Relaxed surfaces of SrSc2O4 (Pnma)

Miller indices refer to the conventional cell with roughly a = 9.7 Å, b = 3.2 Å, c = 11.3 Å. A slab's termination, or an adsorbate's site, needn't be the most stable one. Unless it was free, the lattice is the bulk crystal's, which may come from another functional.

A (001) slab with F added as an adsorbate (FO32Sc16Sr8, net moment 1 μB), relaxed in r2SCAN with the first 38 atoms held:
57
Lattice="6.372 0 0 0 9.6964 0 0 0 25.9411" pbc="T T F"
O 2.389 0.021 6.656
O 5.575 0.021 6.656
Sr 2.389 7.455 7.301
Sr 5.575 7.455 7.301
O 0.796 2.841 7.37
O 3.982 2.841 7.37
Sc 0.796 0.759 7.629
Sc 3.982 0.759 7.629
Sc 2.389 4.017 7.727
Sc 5.575 4.017 7.727
O 0.796 5.571 7.772
O 3.982 5.571 7.772
O 0.796 8.506 8.791
O 3.982 8.506 8.791
O 2.389 1.124 9.232
O 5.575 1.124 9.232
O 2.389 4.203 9.694
O 5.575 4.203 9.694
Sc 0.796 5.598 10.12
Sc 3.982 5.598 10.12
Sc 2.389 9.004 10.16
Sc 5.575 9.004 10.16
Sr 0.796 2.392 10.588
Sr 3.982 2.392 10.588
O 2.389 6.864 10.694
O 5.575 6.864 10.694
O 0.796 9.522 11.446
O 3.982 9.522 11.446
O 0.796 4.674 11.995
O 3.982 4.674 11.995
O 2.389 2.016 12.747
O 5.575 2.016 12.747
Sr 0.796 7.24 12.853
Sr 3.982 7.24 12.853
Sc 0.796 0.75 13.321
Sc 3.982 0.75 13.321
Sc 2.389 4.156 13.281
Sc 5.575 4.156 13.281
O 2.41 9.015 13.706
O 5.557 9.02 13.713
O 2.382 5.98 14.242
O 5.583 5.993 14.209
O 0.797 3.726 14.698
O 3.974 3.743 14.681
O 0.799 0.701 15.461
O 3.989 0.724 15.613
Sc 0.716 5.675 15.739
Sc 4.069 5.682 15.715
Sc 2.389 8.878 15.667
Sc 5.581 8.932 15.68
O 0.79 7.706 16.03
O 3.994 7.708 16.008
Sr 2.355 2.484 16.23
Sr 5.603 2.637 16.357
O 2.407 4.897 16.755
O 5.565 5.019 16.788
F 0.848 2.201 17.946

A (001) slab with F added as an adsorbate (FO32Sc16Sr8, net moment 1 μB), relaxed in r2SCAN with the first 38 atoms held:
57
Lattice="6.372 0 0 0 9.6964 0 0 0 25.9411" pbc="T T F"
O 2.389 0.021 6.656
O 5.575 0.021 6.656
Sr 2.389 7.455 7.301
Sr 5.575 7.455 7.301
O 0.796 2.841 7.37
O 3.982 2.841 7.37
Sc 0.796 0.759 7.629
Sc 3.982 0.759 7.629
Sc 2.389 4.017 7.727
Sc 5.575 4.017 7.727
O 0.796 5.571 7.772
O 3.982 5.571 7.772
O 0.796 8.506 8.791
O 3.982 8.506 8.791
O 2.389 1.124 9.232
O 5.575 1.124 9.232
O 2.389 4.203 9.694
O 5.575 4.203 9.694
Sc 0.796 5.598 10.12
Sc 3.982 5.598 10.12
Sc 2.389 9.004 10.16
Sc 5.575 9.004 10.16
Sr 0.796 2.392 10.588
Sr 3.982 2.392 10.588
O 2.389 6.864 10.694
O 5.575 6.864 10.694
O 0.796 9.522 11.446
O 3.982 9.522 11.446
O 0.796 4.674 11.995
O 3.982 4.674 11.995
O 2.389 2.016 12.747
O 5.575 2.016 12.747
Sr 0.796 7.24 12.853
Sr 3.982 7.24 12.853
Sc 0.796 0.75 13.321
Sc 3.982 0.75 13.321
Sc 2.389 4.156 13.281
Sc 5.575 4.156 13.281
O 5.575 8.979 13.675
O 2.389 9.056 13.786
O 5.575 5.978 14.232
O 2.389 5.952 14.264
O 0.803 3.721 14.696
O 3.976 3.721 14.695
O 0.691 0.782 15.46
O 4.088 0.782 15.462
Sc 5.575 8.929 15.632
Sc 0.721 5.686 15.743
Sc 4.054 5.685 15.742
Sc 2.389 8.943 15.859
O 0.79 7.704 16.028
O 3.989 7.704 16.028
Sr 2.389 2.394 16.175
Sr 5.575 2.629 16.165
O 2.387 4.807 16.781
O 5.574 4.962 16.796
F 2.388 0.426 17.551
